Relaxed structures from a DFT study of one CO2 molecule in amorphous silicon oxycarbide with 9% C and no H (modelled as Si42C10O64)

They can include metastable forms, forms that only their symmetry keeps from distorting, and reference structures, such as a clean host or a free molecule. Many lattices were held, and may come from another functional. Learned potentials proposed many of the starting structures, and made any amorphous part.

A cell of the film with one added CO2 (11 C, 66 O and 42 Si atoms), relaxed in r2SCAN+rVV10:
119
Lattice="11.4653 -0.0098 0.0348 -0.0104 11.7536 -0.1837 0.0364 -0.1831 11.8966" pbc="T T T"
Si 11.349 8.931 -0.076
Si 0.952 6.33 -0.036
O 1.161 7.939 0.01
Si 8.211 8.653 0.142
O 3.438 0.675 0.306
Si 5.391 9.526 0.277
Si 2.631 4.016 0.358
O 0.253 10.398 0.429
Si 5.655 4 0.622
O 9.341 5.479 0.552
O 1.206 3.397 0.85
Si 8.795 4.013 0.979
C 9.875 8.314 0.978
O 3.999 9.288 1.125
C 6.997 9.559 1.237
C 3.977 3.987 1.621
Si 10.068 6.527 1.562
C 7.959 1.208 1.702
C 0.354 5.942 1.697
C 7.109 4.133 1.808
Si 3.219 0.266 1.871
Si 0.446 10.945 1.923
Si 0.248 4.021 2.027
O 4.198 6.838 1.964
Si 7.571 11.225 2.038
O 11.245 0.65 2.054
O 2.03 11.029 2.144
C 10.02 3.298 2.15
O 9.158 10.865 2.243
O 4.629 11.471 2.227
Si 9.867 1.431 2.393
Si 3.833 8.349 2.44
O 6.871 6.913 2.505
Si 9.712 9.363 2.545
O 2.92 1.609 2.67
Si 7.044 2.528 2.764
Si 3.974 5.457 2.78
Si 6.945 8.508 2.753
O 2.236 8.175 2.891
O 11.228 9.833 3.002
Si 3.988 2.743 3.057
O 9.434 6.266 3.052
Si 1.314 6.785 3.149
O 5.511 2.176 3.21
Si 6.815 5.426 3.155
O 8.465 8.765 3.44
O 0.917 3.615 3.471
O 6.803 11.344 3.51
O 5.3 5.072 3.619
C 5.319 9.013 3.564
Si 5.243 10.845 3.584
Si 9.515 3.205 3.969
C 2.569 5.739 4.004
O 9.967 1.617 4.073
O 7.891 2.962 4.102
O 0.122 6.853 4.296
O 3.341 3.22 4.497
Si 10.164 6.077 4.504
Si 1.969 4.11 4.6
O 7.506 5.493 4.627
O 10.112 4.453 4.825
O 4.253 11.284 4.795
O 4.678 7.037 5.146
Si 5.573 8.341 5.263
Si 3.167 6.666 5.486
C 10.889 11.195 5.483
O 0.491 -0.055 5.563
O 9.84 10.682 5.554
O 9.417 6.802 5.726
O 7.037 7.848 5.734
Si 7.837 6.45 5.886
O 2.246 7.974 5.904
O 1.223 4.155 6.058
Si 4.23 10.716 6.319
O 5.06 9.331 6.411
O 3.472 5.833 6.857
O 2.777 10.361 6.94
Si 2.078 8.92 7.245
O 5.122 0.027 7.289
O 7.593 5.661 7.26
Si 0.987 4.513 7.63
O 0.55 9.246 7.695
O 1.342 6.061 8.057
O 10.927 4.598 8.225
Si 2.912 6.428 8.266
O 2.913 8.05 8.395
O 2.002 3.551 8.472
O 10.39 7.358 8.518
O 9.584 10.115 8.639
Si 5.895 0.113 8.678
O 6.722 1.496 8.708
Si 10.752 8.933 8.732
O 6.967 10.688 8.798
O 4.672 3.136 8.871
Si 7.557 5.408 8.853
Si 10.524 5.876 9.225
O 7.11 3.931 9.28
Si 3.321 3.835 9.385
O 3.546 5.475 9.403
O 6.46 6.452 9.435
Si 6.098 2.73 9.557
O 8.982 5.578 9.581
O 4.655 0.268 9.738
Si 8.353 10.586 9.656
O 11.193 9.005 10.265
O 11.454 5.858 10.6
O 8.347 9.331 10.675
O 8.394 0.222 10.771
O 3.114 3.161 10.849
Si 6.175 6.651 11.015
O 5.331 8.04 11.17
Si 4.856 0.528 11.327
C 6.002 2.118 11.397
O 5.529 10.827 11.52
O 8.722 2.817 11.579
O 5.637 5.205 11.593
Si 7.816 1.45 11.749
O 7.586 7.027 11.719
O 2.396 5.381 11.775

A cell of the film with one added CO2 (11 C, 66 O and 42 Si atoms), relaxed in r2SCAN+rVV10:
119
Lattice="11.4653 -0.0098 0.0348 -0.0104 11.7536 -0.1837 0.0364 -0.1831 11.8966" pbc="T T T"
Si 0.818 6.267 -0.058
Si 11.225 8.864 -0.085
O 1.037 7.873 0.001
Si 8.094 8.578 0.134
O 3.308 0.575 0.278
Si 2.491 3.953 0.333
Si 5.271 9.453 0.256
O 0.12 10.329 0.428
O 9.212 5.413 0.53
Si 5.527 3.936 0.592
O 1.07 3.332 0.832
Si 8.663 3.948 0.956
C 9.752 8.24 0.97
O 3.874 9.221 1.098
C 6.872 9.483 1.219
Si 9.939 6.456 1.545
C 3.845 3.932 1.576
C 7.835 1.139 1.683
C 0.223 5.875 1.675
Si 3.085 0.181 1.847
C 6.978 4.066 1.779
O 4.071 6.772 1.939
Si 0.309 10.877 1.924
O 11.119 0.585 2.043
Si 0.105 3.958 2.002
Si 7.448 11.154 2.012
C 9.883 3.233 2.13
O 1.896 10.956 2.143
O 9.032 10.789 2.211
O 4.49 11.397 2.221
Si 9.741 1.366 2.382
Si 3.704 8.283 2.414
O 6.744 6.844 2.487
Si 9.587 9.292 2.532
O 2.782 1.543 2.614
Si 6.912 2.459 2.734
Si 6.819 8.438 2.736
Si 3.842 5.391 2.754
O 2.105 8.112 2.863
Si 3.853 2.681 2.977
O 9.302 6.194 3.032
O 11.094 9.768 3.005
O 5.37 2.102 3.146
Si 6.684 5.351 3.13
Si 1.179 6.725 3.125
O 8.337 8.704 3.433
O 0.762 3.55 3.45
C 5.192 8.942 3.542
O 6.681 11.274 3.484
O 5.168 4.989 3.582
Si 5.124 10.773 3.569
Si 9.378 3.136 3.953
C 2.43 5.678 3.974
O 9.838 1.554 4.057
O 7.753 2.893 4.074
O 11.454 6.775 4.31
O 3.198 3.182 4.4
Si 10.03 6.007 4.484
Si 1.822 4.057 4.56
O 7.371 5.418 4.602
O 9.975 4.385 4.809
O 4.161 11.216 4.801
O 4.549 6.934 5.077
Si 5.432 8.242 5.229
Si 3.04 6.592 5.458
O 9.28 6.733 5.705
O 6.897 7.765 5.716
Si 7.702 6.368 5.864
O 2.131 7.905 5.881
O 1.112 4.094 6.036
O 5.358 2.629 6.143
Si 4.113 10.612 6.312
C 4.306 2.204 6.416
O 4.871 9.187 6.388
O 3.256 1.766 6.693
O 3.363 5.768 6.834
O 2.644 10.304 6.917
O 5.089 11.59 7.099
O 7.465 5.577 7.236
Si 1.96 8.851 7.224
Si 0.863 4.462 7.606
O 0.439 9.163 7.686
O 1.226 6.011 8.021
O 10.802 4.55 8.193
Si 2.797 6.367 8.242
O 2.806 7.988 8.37
O 1.864 3.514 8.476
O 10.257 7.299 8.507
O 9.481 10.053 8.625
Si 5.801 0.002 8.694
O 6.589 1.408 8.706
Si 10.644 8.867 8.721
Si 7.431 5.326 8.828
O 6.872 10.591 8.829
O 4.546 3.083 8.89
Si 10.392 5.815 9.204
O 6.991 3.848 9.259
Si 3.185 3.781 9.384
O 3.425 5.419 9.386
O 6.335 6.375 9.407
Si 5.978 2.651 9.551
O 8.854 5.503 9.558
O 4.534 0.174 9.717
Si 8.27 10.516 9.663
O 11.084 8.938 10.255
O 11.322 5.798 10.577
O 8.273 9.265 10.681
O 8.296 0.158 10.764
O 2.972 3.086 10.834
Si 6.053 6.583 10.985
O 5.21 7.973 11.142
Si 4.729 0.448 11.308
C 5.876 2.041 11.382
O 5.419 10.759 11.51
O 8.591 2.752 11.556
O 5.514 5.138 11.562
Si 7.697 1.381 11.736
O 2.259 5.314 11.744
O 7.464 6.959 11.691

A cell of the film with one added CO2 (11 C, 66 O and 42 Si atoms), relaxed in r2SCAN+rVV10:
119
Lattice="11.471 -0.129 0.153 -0.1281 11.8684 0.2918 0.1527 0.2932 11.757" pbc="T T T"
Si 3.896 5.397 0.272
O 10.331 5.018 0.419
O 3.344 6.892 0.426
O 7.369 7.135 0.36
O 0.546 9.887 0.417
Si 11.144 6.374 0.536
O 10.104 7.524 1.075
Si 3.738 8.253 1.201
O 6.816 0.228 1.359
O 8.406 3.693 1.429
O 0.84 6.316 1.471
O 4.14 4.665 1.712
O 5.286 8.071 1.736
Si 6.769 7.359 1.857
O 2.554 8.266 2.344
Si 8.249 4.657 2.743
Si 1.31 7.221 2.712
Si 9.699 7.342 2.663
C 6.643 5.707 2.781
O 9.485 5.721 2.87
Si 5.087 4.763 3.051
C 8.035 8.031 3.223
Si 6.839 11.726 3.24
O 8.258 10.912 3.382
O 0.02 11.43 3.507
O 5.51 3.312 3.639
C 11.286 7.964 3.55
O 5.626 10.625 3.583
O 1.784 6.055 3.744
O 8.448 3.588 3.946
Si 0.025 9.877 4.031
O 10.286 1.524 4.141
Si 6.851 6.863 4.215
O 4.264 5.492 4.274
Si 8.384 9.541 4.298
Si 0.081 0.695 4.423
C 7.161 1.107 4.465
O 5.621 7.937 4.462
Si 8.819 2.157 4.609
O 1.589 1.248 4.739
O 4.223 1.332 4.679
Si 2.947 6.203 4.846
Si 5.59 9.544 4.83
Si 5.578 2.232 4.855
O 1.452 9.9 4.907
O 3.025 7.803 5.112
C 9.975 9.471 5.219
Si 10.671 7.7 5.339
O 7.116 5.917 5.515
O 9.677 6.425 5.617
Si 2.926 1.252 5.666
C 7.146 9.822 5.705
Si 1.977 8.755 5.929
O 4.429 9.941 5.893
O 9.16 2.555 6.141
Si 7.185 11.64 6.134
O 2.455 5.601 6.272
O 11.118 11.727 6.309
O 5.371 2.986 6.37
Si 8.353 6.116 6.54
C 0.494 7.847 6.493
O 2.863 2.563 6.639
Si 9.911 10.686 6.609
O 6.096 0.103 6.843
O 8.656 11.702 6.829
O 3.242 11.987 7.089
Si 1.269 6.272 7.155
O 8.057 7.564 7.205
Si 7.058 8.802 7.277
O 11.501 5.102 7.373
O 5.51 8.213 7.438
O 2.727 9.014 7.366
Si 4.309 9.326 7.445
Si 4.167 2.905 7.568
Si 8.996 2.955 7.668
C 8.683 4.831 7.845
O 10.098 9.758 7.913
Si 4.615 11.963 8.039
Si 11.007 8.438 8.093
O 7.751 2.079 8.239
Si 10.3 5.528 8.395
O 10.316 2.588 8.583
O 3.559 4.011 8.629
O 1.834 6.666 8.641
O 10.193 7.129 8.634
O 7.348 9.669 8.643
C 4.833 1.592 8.779
C 4.633 10.38 8.98
O 0.536 9.036 9.092
Si 6.508 2.288 9.261
O 6.32 3.925 9.263
Si 7.59 4.947 9.353
O 7.207 6.502 9.557
O 1.193 3.328 9.661
Si 1.485 7.872 9.691
O 10.773 4.869 9.764
Si 6.234 9.932 9.806
Si 11.065 3.275 9.86
Si 2.723 3.736 10.015
O 2.745 8.73 10.132
Si 3.877 1.088 10.344
Si 3.423 10.158 10.431
O 2.736 11.663 10.444
O 5.85 8.503 10.496
O 7.025 1.727 10.71
O 8.34 4.493 10.701
O 0.603 7.201 10.825
O 3.173 2.425 10.858
Si 6.506 7.091 10.879
O 6.73 10.964 10.982
O 2.995 4.944 11.055
O 10.328 2.889 11.274
O 5.501 5.909 11.338
O 4.88 0.597 11.52
O 10.128 10.863 11.527
Si 6.487 0.446 11.563
Si 9.432 4.155 11.835
C 11.146 10.453 11.921
O 3.882 9.855 11.993

A cell of the film with one added CO2 (11 C, 66 O and 42 Si atoms), relaxed in r2SCAN+rVV10:
119
Lattice="11.471 -0.129 0.153 -0.1281 11.8684 0.2918 0.1527 0.2932 11.757" pbc="T T T"
Si 3.903 5.403 0.283
O 10.349 5.015 0.43
O 3.352 6.9 0.44
O 7.375 7.146 0.369
Si 11.15 6.378 0.546
O 10.12 7.53 1.086
Si 3.746 8.26 1.213
O 6.82 0.239 1.371
O 8.411 3.706 1.43
O 0.851 6.322 1.48
O 4.146 4.672 1.724
O 5.292 8.083 1.749
Si 6.776 7.371 1.866
O 2.548 8.284 2.345
Si 8.255 4.669 2.745
Si 1.313 7.227 2.723
Si 9.706 7.355 2.667
C 6.648 5.718 2.79
O 9.489 5.733 2.878
Si 5.093 4.773 3.062
C 8.041 8.042 3.232
Si 6.841 11.736 3.253
O 8.26 10.924 3.396
O 0.026 11.441 3.524
C 11.292 7.975 3.561
O 5.628 10.635 3.593
O 5.514 3.323 3.652
O 1.793 6.062 3.752
O 8.45 3.596 3.944
Si 0.028 9.888 4.046
O 10.287 1.535 4.153
Si 6.857 6.874 4.223
O 4.27 5.502 4.286
Si 8.388 9.552 4.308
Si 0.083 0.706 4.437
C 7.161 1.116 4.476
O 5.626 7.948 4.471
Si 8.818 2.168 4.612
O 4.224 1.342 4.692
O 1.591 1.26 4.753
Si 5.594 9.555 4.839
Si 5.58 2.241 4.867
Si 2.952 6.212 4.856
O 1.455 9.91 4.921
O 3.027 7.812 5.12
C 9.977 9.479 5.233
Si 10.674 7.708 5.348
O 7.117 5.932 5.526
O 9.68 6.434 5.624
Si 2.927 1.263 5.68
C 7.15 9.834 5.715
Si 1.98 8.763 5.941
O 4.432 9.95 5.902
O 9.146 2.571 6.144
Si 7.188 11.651 6.145
O 2.457 5.61 6.282
O 11.12 11.738 6.322
O 5.375 2.993 6.384
Si 8.355 6.13 6.549
C 0.497 7.855 6.503
Si 9.914 10.697 6.62
O 2.866 2.573 6.652
O 8.658 11.711 6.846
O 6.099 0.113 6.856
O 3.244 11.996 7.101
Si 1.27 6.279 7.165
O 8.067 7.581 7.213
Si 7.064 8.815 7.287
O 11.502 5.112 7.384
O 5.517 8.223 7.448
O 2.733 9.017 7.377
Si 4.314 9.333 7.453
Si 4.17 2.914 7.582
Si 8.989 2.975 7.67
C 8.679 4.847 7.852
O 10.103 9.772 7.931
Si 11.009 8.444 8.102
Si 4.617 11.973 8.051
O 7.753 2.09 8.251
Si 10.3 5.535 8.407
O 10.314 2.616 8.569
O 3.567 4.022 8.64
O 10.195 7.136 8.646
O 1.84 6.675 8.65
O 7.354 9.682 8.655
C 4.835 1.599 8.794
C 4.637 10.386 8.987
O 0.542 9.044 9.096
Si 6.51 2.299 9.273
O 6.321 3.935 9.276
Si 7.588 4.962 9.361
O 7.202 6.517 9.561
O 1.195 3.353 9.659
Si 1.487 7.88 9.698
O 11.368 0.21 9.768
O 10.768 4.87 9.775
Si 6.237 9.943 9.816
Si 11.067 3.272 9.858
Si 2.723 3.749 10.023
O 2.738 8.743 10.154
Si 3.874 1.099 10.36
Si 3.436 10.165 10.438
O 5.853 8.516 10.51
O 2.746 11.663 10.469
C 10.537 11.319 10.606
O 7.031 1.737 10.722
O 8.341 4.518 10.71
O 0.611 7.209 10.835
O 3.163 2.434 10.865
Si 6.511 7.102 10.889
O 6.718 10.982 10.991
O 3.002 4.954 11.064
O 9.836 10.569 11.163
O 10.317 2.887 11.268
O 5.508 5.919 11.35
O 4.878 0.624 11.543
Si 6.482 0.462 11.578
Si 9.438 4.165 11.835
O 3.884 9.864 12.005

A cell of the film with one added CO2 (11 C, 66 O and 42 Si atoms), relaxed in r2SCAN+rVV10:
119
Lattice="11.471 -0.129 0.153 -0.1281 11.8684 0.2918 0.1527 0.2932 11.757" pbc="T T T"
O 0.385 0.293 0.2
Si 3.898 5.388 0.281
O 10.316 5.038 0.413
O 3.345 6.884 0.437
O 7.368 7.132 0.363
Si 11.14 6.387 0.533
C 0.589 1.182 0.928
O 10.115 7.544 1.078
Si 3.738 8.248 1.203
O 6.818 0.23 1.363
O 8.403 3.699 1.434
O 0.836 6.318 1.468
O 0.802 2.075 1.654
O 4.148 4.659 1.72
O 5.285 8.072 1.739
Si 6.769 7.36 1.861
O 2.542 8.274 2.335
Si 8.253 4.664 2.749
Si 1.307 7.216 2.712
Si 9.702 7.353 2.659
C 6.645 5.71 2.787
O 9.485 5.73 2.869
Si 5.092 4.762 3.059
C 8.036 8.037 3.224
Si 6.84 11.73 3.246
O 8.261 10.92 3.386
O 0.029 11.433 3.517
O 5.517 3.314 3.65
C 11.289 7.966 3.554
O 5.628 10.629 3.587
O 1.791 6.048 3.736
O 8.453 3.594 3.95
Si 0.027 9.878 4.038
O 10.277 1.517 4.15
Si 6.853 6.868 4.219
O 4.268 5.491 4.281
Si 8.386 9.546 4.299
Si 0.084 0.704 4.43
C 7.16 1.11 4.472
O 5.622 7.94 4.463
Si 8.817 2.161 4.614
O 4.224 1.334 4.686
O 1.591 1.251 4.751
Si 2.947 6.198 4.845
Si 5.593 9.547 4.832
Si 5.579 2.233 4.865
O 1.454 9.9 4.914
O 3.022 7.799 5.109
C 9.976 9.473 5.221
Si 10.671 7.699 5.34
O 7.114 5.922 5.52
O 9.677 6.424 5.617
Si 2.927 1.253 5.674
C 7.149 9.825 5.708
Si 1.977 8.75 5.931
O 4.431 9.941 5.894
O 9.158 2.558 6.147
Si 7.188 11.642 6.139
O 2.45 5.595 6.27
O 11.12 11.729 6.312
O 5.37 2.985 6.381
Si 8.353 6.117 6.542
C 0.494 7.842 6.492
O 2.863 2.562 6.649
Si 9.913 10.688 6.612
O 6.098 0.103 6.848
O 8.658 11.703 6.836
O 3.244 11.985 7.093
Si 1.266 6.266 7.154
O 8.064 7.565 7.208
Si 7.064 8.803 7.279
O 11.498 5.098 7.376
O 5.517 8.211 7.437
O 2.734 9.003 7.366
Si 4.313 9.321 7.444
Si 4.166 2.902 7.579
Si 8.993 2.956 7.673
C 8.68 4.832 7.848
O 10.096 9.755 7.913
Si 4.616 11.96 8.043
Si 11.008 8.437 8.094
O 7.749 2.078 8.243
Si 10.298 5.528 8.398
O 10.31 2.586 8.59
O 3.554 4.002 8.644
O 1.836 6.657 8.64
O 10.194 7.128 8.638
O 7.353 9.666 8.648
C 4.833 1.587 8.787
C 4.638 10.374 8.978
O 0.55 9.034 9.078
Si 6.506 2.287 9.266
O 6.315 3.924 9.264
Si 7.584 4.948 9.353
O 7.2 6.503 9.558
O 1.185 3.322 9.682
Si 1.486 7.869 9.683
O 10.769 4.867 9.767
Si 6.237 9.93 9.808
Si 11.058 3.274 9.866
Si 2.717 3.727 10.029
O 2.746 8.721 10.137
Si 3.875 1.078 10.347
Si 3.429 10.149 10.424
O 2.744 11.65 10.442
O 5.849 8.503 10.503
O 7.023 1.727 10.716
O 8.332 4.493 10.702
O 0.607 7.204 10.823
O 3.158 2.407 10.867
Si 6.503 7.088 10.883
O 6.731 10.964 10.986
O 2.997 4.932 11.069
O 10.319 2.896 11.283
O 5.499 5.905 11.341
O 4.877 0.595 11.528
Si 6.484 0.447 11.569
Si 9.424 4.168 11.839
O 3.874 9.851 11.994

A cell of the film with one added CO2 (11 C, 66 O and 42 Si atoms), relaxed in r2SCAN+rVV10:
119
Lattice="11.471 -0.129 0.153 -0.1281 11.8684 0.2918 0.1527 0.2932 11.757" pbc="T T T"
Si 3.902 5.394 0.282
O 10.333 5.017 0.432
O 3.35 6.89 0.44
O 7.373 7.121 0.38
Si 11.145 6.373 0.55
O 10.122 7.52 1.106
Si 3.743 8.249 1.215
O 6.813 0.226 1.371
O 8.405 3.696 1.44
O 0.85 6.307 1.479
O 4.148 4.663 1.723
O 5.29 8.07 1.751
Si 6.773 7.354 1.873
O 2.546 8.27 2.347
Si 1.312 7.21 2.724
Si 9.704 7.337 2.681
Si 8.251 4.655 2.758
C 6.645 5.704 2.8
O 9.487 5.716 2.892
Si 5.09 4.759 3.064
C 8.037 8.027 3.239
Si 6.836 11.723 3.255
O 8.255 10.909 3.392
O 0.025 11.426 3.526
C 11.294 7.958 3.568
O 5.622 10.623 3.595
O 5.51 3.307 3.652
O 1.793 6.045 3.754
O 8.446 3.582 3.957
Si 0.028 9.873 4.047
O 10.284 1.52 4.158
Si 6.852 6.861 4.232
O 4.268 5.487 4.289
Si 8.385 9.538 4.308
Si 0.082 0.692 4.438
C 7.159 1.103 4.479
O 5.62 7.935 4.475
Si 8.817 2.153 4.622
O 4.221 1.329 4.693
O 1.588 1.248 4.754
Si 5.59 9.542 4.841
Si 5.577 2.228 4.87
Si 2.951 6.198 4.859
O 1.454 9.898 4.926
O 3.026 7.799 5.12
C 9.975 9.467 5.229
Si 10.674 7.694 5.351
O 7.114 5.921 5.536
O 9.678 6.423 5.631
Si 2.924 1.25 5.681
C 7.147 9.821 5.714
Si 1.979 8.748 5.942
O 4.431 9.938 5.907
Si 7.184 11.637 6.147
O 9.148 2.55 6.156
O 2.46 5.597 6.286
O 11.119 11.724 6.324
O 5.369 2.981 6.385
C 0.498 7.837 6.502
Si 8.354 6.117 6.557
Si 9.911 10.683 6.615
O 2.861 2.56 6.653
O 8.655 11.696 6.844
O 3.241 11.984 7.103
O 5.968 11.969 7.15
Si 1.27 6.264 7.169
O 8.063 7.569 7.221
Si 7.06 8.804 7.285
O 11.505 5.093 7.386
O 2.732 9.002 7.379
O 5.515 8.213 7.453
Si 4.311 9.322 7.457
Si 4.164 2.903 7.583
Si 8.993 2.953 7.683
C 8.682 4.83 7.857
O 10.096 9.745 7.916
Si 11.008 8.424 8.097
Si 4.614 11.962 8.053
O 7.75 2.077 8.262
Si 10.303 5.517 8.409
O 10.319 2.597 8.585
O 3.556 4.008 8.644
O 10.197 7.118 8.642
O 7.343 9.687 8.645
O 1.834 6.661 8.656
C 4.83 1.589 8.795
C 4.631 10.377 8.993
O 0.546 9.036 9.082
Si 6.504 2.295 9.277
O 6.317 3.93 9.272
Si 7.589 4.952 9.364
O 7.207 6.508 9.565
O 1.19 3.324 9.678
Si 1.481 7.872 9.698
O 10.774 4.862 9.78
Si 6.234 9.936 9.816
Si 11.061 3.265 9.874
Si 2.719 3.735 10.03
O 2.733 8.733 10.156
O 9.95 11.741 10.245
Si 3.869 1.086 10.359
Si 3.426 10.156 10.441
O 5.865 8.512 10.518
C 9.684 10.635 10.512
O 2.731 11.656 10.465
O 7.011 1.745 10.735
O 8.335 4.502 10.715
O 0.6 7.213 10.839
O 9.408 9.535 10.796
O 3.171 2.424 10.874
Si 6.516 7.093 10.893
O 6.735 10.986 10.981
O 2.998 4.943 11.068
O 10.318 2.886 11.286
O 5.503 5.912 11.344
O 4.87 0.593 11.537
Si 6.476 0.459 11.579
Si 9.431 4.158 11.845
O 3.879 9.853 12.007

A cell of the film with one added CO2 (11 C, 66 O and 42 Si atoms), relaxed in r2SCAN+rVV10:
119
Lattice="11.471 -0.129 0.153 -0.1281 11.8684 0.2918 0.1527 0.2932 11.757" pbc="T T T"
Si 3.91 5.374 0.321
O 7.387 7.115 0.407
O 10.324 5.016 0.454
O 3.361 6.872 0.476
Si 11.148 6.366 0.564
O 10.127 7.522 1.115
Si 3.758 8.244 1.232
O 6.817 0.199 1.399
O 8.412 3.666 1.456
O 0.853 6.306 1.489
O 4.143 4.649 1.768
O 5.298 8.05 1.782
Si 6.781 7.333 1.903
O 2.54 8.308 2.338
Si 1.337 7.215 2.722
Si 9.712 7.317 2.696
Si 8.258 4.625 2.773
C 6.652 5.678 2.822
O 9.478 5.7 2.89
Si 5.101 4.733 3.103
C 8.047 8.002 3.267
Si 6.847 11.688 3.277
O 8.266 10.877 3.417
O 0.014 11.382 3.532
C 11.305 7.921 3.592
O 5.638 10.585 3.618
O 5.521 3.273 3.668
O 1.923 6.067 3.697
O 8.458 3.538 3.96
Si 0.034 9.834 4.062
O 10.299 1.469 4.206
Si 6.866 6.83 4.257
Si 8.397 9.509 4.337
O 4.314 5.446 4.364
Si 0.113 0.632 4.46
C 7.175 1.065 4.494
O 11.37 4.317 4.511
O 5.635 7.904 4.506
Si 8.816 2.11 4.638
O 1.666 1.108 4.712
O 4.278 1.263 4.707
Si 5.609 2.194 4.885
Si 2.991 6.193 4.882
Si 5.606 9.512 4.869
O 1.469 9.865 4.926
C 0.142 3.715 5.234
O 3.053 7.783 5.187
C 9.987 9.437 5.256
Si 10.682 7.671 5.38
O 7.127 5.883 5.557
Si 2.972 1.177 5.679
O 9.68 6.408 5.669
C 7.161 9.793 5.746
O 4.447 9.916 5.93
Si 1.987 8.744 5.974
O 0.367 2.955 6.09
O 9.094 2.545 6.176
Si 7.204 11.61 6.168
O 2.406 5.567 6.269
O 5.41 2.949 6.4
O 11.158 11.675 6.35
C 0.5 7.843 6.538
O 2.918 2.502 6.633
Si 8.355 6.093 6.585
Si 9.929 10.657 6.641
O 8.682 11.686 6.847
O 3.274 11.935 7.128
Si 1.278 6.282 7.199
O 5.999 11.943 7.184
O 8.058 7.537 7.253
Si 7.067 8.78 7.321
O 11.494 5.142 7.448
O 2.735 9.015 7.411
O 5.518 8.192 7.481
Si 4.32 9.309 7.483
Si 4.193 2.866 7.587
Si 8.989 2.936 7.714
C 8.686 4.815 7.893
O 10.093 9.742 7.957
Si 11.01 8.43 8.141
Si 4.642 11.934 8.082
O 7.754 2.056 8.295
Si 10.286 5.536 8.465
O 10.304 2.574 8.633
O 3.566 3.977 8.635
O 1.876 6.663 8.673
O 10.184 7.135 8.7
O 7.361 9.646 8.687
C 4.845 1.564 8.817
C 4.652 10.355 9.021
O 0.559 9.026 9.118
Si 6.51 2.268 9.311
O 6.315 3.904 9.306
Si 7.588 4.923 9.397
O 7.213 6.479 9.605
O 1.202 3.336 9.676
Si 1.498 7.862 9.724
O 10.77 4.856 9.817
Si 11.073 3.262 9.897
Si 6.248 9.907 9.851
Si 2.737 3.723 10.032
O 2.747 8.719 10.194
Si 3.878 1.068 10.377
O 5.867 8.48 10.545
Si 3.444 10.143 10.462
O 2.743 11.638 10.483
O 8.345 4.458 10.735
O 7.025 1.711 10.762
O 0.609 7.181 10.846
O 3.17 2.407 10.877
Si 6.521 7.068 10.93
O 6.739 10.947 11.024
O 3.028 4.925 11.078
O 10.351 2.875 11.318
O 5.52 5.887 11.398
Si 6.484 0.427 11.607
O 4.878 0.583 11.559
Si 9.444 4.137 11.869
O 3.918 9.844 12.02

A cell of the film with one added CO2 (11 C, 66 O and 42 Si atoms), relaxed in r2SCAN+rVV10:
119
Lattice="11.471 -0.129 0.153 -0.1281 11.8684 0.2918 0.1527 0.2932 11.757" pbc="T T T"
Si 3.92 5.402 0.257
O 10.207 5.146 0.403
O 3.339 6.886 0.419
O 7.384 7.176 0.362
Si 11.109 6.443 0.515
O 10.12 7.621 1.078
Si 3.731 8.254 1.185
O 6.803 0.264 1.339
O 0.804 6.321 1.445
O 8.358 3.734 1.452
O 4.159 4.669 1.699
O 5.277 8.082 1.724
Si 6.77 7.388 1.855
O 2.528 8.274 2.311
Si 1.296 7.213 2.688
Si 9.698 7.387 2.651
Si 8.247 4.699 2.768
C 6.64 5.744 2.786
O 9.48 5.767 2.86
Si 5.097 4.782 3.043
C 8.03 8.064 3.215
Si 6.859 11.758 3.218
O 8.272 10.934 3.35
C 11.29 7.965 3.545
O 0.024 11.419 3.455
O 5.562 3.34 3.617
O 5.643 10.663 3.567
O 1.789 6.04 3.702
O 8.499 3.632 3.964
Si 0.033 9.876 4.007
O 10.344 1.56 4.142
Si 6.845 6.902 4.211
O 4.254 5.478 4.273
Si 8.39 9.569 4.277
Si 0.137 0.694 4.36
C 7.22 1.136 4.442
O 5.616 7.975 4.447
O 1.694 1.151 4.625
O 4.339 1.303 4.595
Si 8.873 2.19 4.612
Si 5.655 2.251 4.822
Si 2.927 6.187 4.829
Si 5.603 9.582 4.811
O 1.461 9.896 4.879
O 3.015 7.786 5.095
C 9.978 9.479 5.195
Si 10.666 7.708 5.328
Si 3.03 1.214 5.55
O 7.094 5.956 5.514
O 9.666 6.438 5.609
C 7.16 9.858 5.687
Si 1.978 8.752 5.908
O 4.434 9.954 5.868
Si 7.222 11.673 6.114
O 9.14 2.577 6.164
O 2.406 5.588 6.248
O 11.164 11.707 6.236
O 5.436 2.99 6.341
O 0.344 2.613 6.496
O 2.967 2.553 6.489
Si 8.335 6.15 6.531
C 0.489 7.86 6.481
Si 9.937 10.699 6.569
O 6.138 0.122 6.835
O 8.699 11.733 6.798
O 3.304 11.985 7.015
Si 1.244 6.28 7.148
O 8.066 7.605 7.187
C 0.644 1.853 7.33
Si 7.069 8.843 7.261
O 2.738 9.014 7.339
O 11.459 5.14 7.405
O 5.527 8.239 7.417
Si 4.315 9.34 7.418
Si 4.195 2.904 7.507
Si 8.943 3.01 7.679
C 8.644 4.877 7.844
O 10.126 9.804 7.893
Si 4.643 11.974 8.008
Si 11.017 8.473 8.078
O 0.964 1.089 8.156
O 7.696 2.118 8.216
Si 10.254 5.59 8.405
O 3.51 3.987 8.55
O 1.833 6.667 8.629
O 10.168 7.192 8.627
O 7.36 9.705 8.632
C 4.818 1.602 8.75
O 10.184 2.662 8.712
C 4.64 10.393 8.953
O 0.567 9.057 9.06
O 6.268 3.964 9.246
Si 6.47 2.324 9.251
Si 7.548 4.977 9.352
O 7.212 6.542 9.557
O 1.135 3.484 9.654
Si 1.49 7.883 9.668
O 10.691 4.96 9.797
Si 6.239 9.966 9.788
Si 11.007 3.378 9.927
Si 2.701 3.761 9.963
O 2.766 8.719 10.111
Si 3.837 1.091 10.304
Si 3.433 10.155 10.403
O 2.73 11.643 10.427
O 5.864 8.543 10.496
O 6.995 1.774 10.7
O 8.273 4.484 10.703
O 3.081 2.413 10.777
O 0.599 7.238 10.812
Si 6.522 7.134 10.882
O 3.059 4.94 11.01
O 6.713 11.012 10.962
O 5.529 5.945 11.346
O 10.327 2.984 11.357
Si 6.455 0.491 11.548
O 4.848 0.644 11.497
Si 9.367 4.225 11.858
O 3.872 9.857 11.975
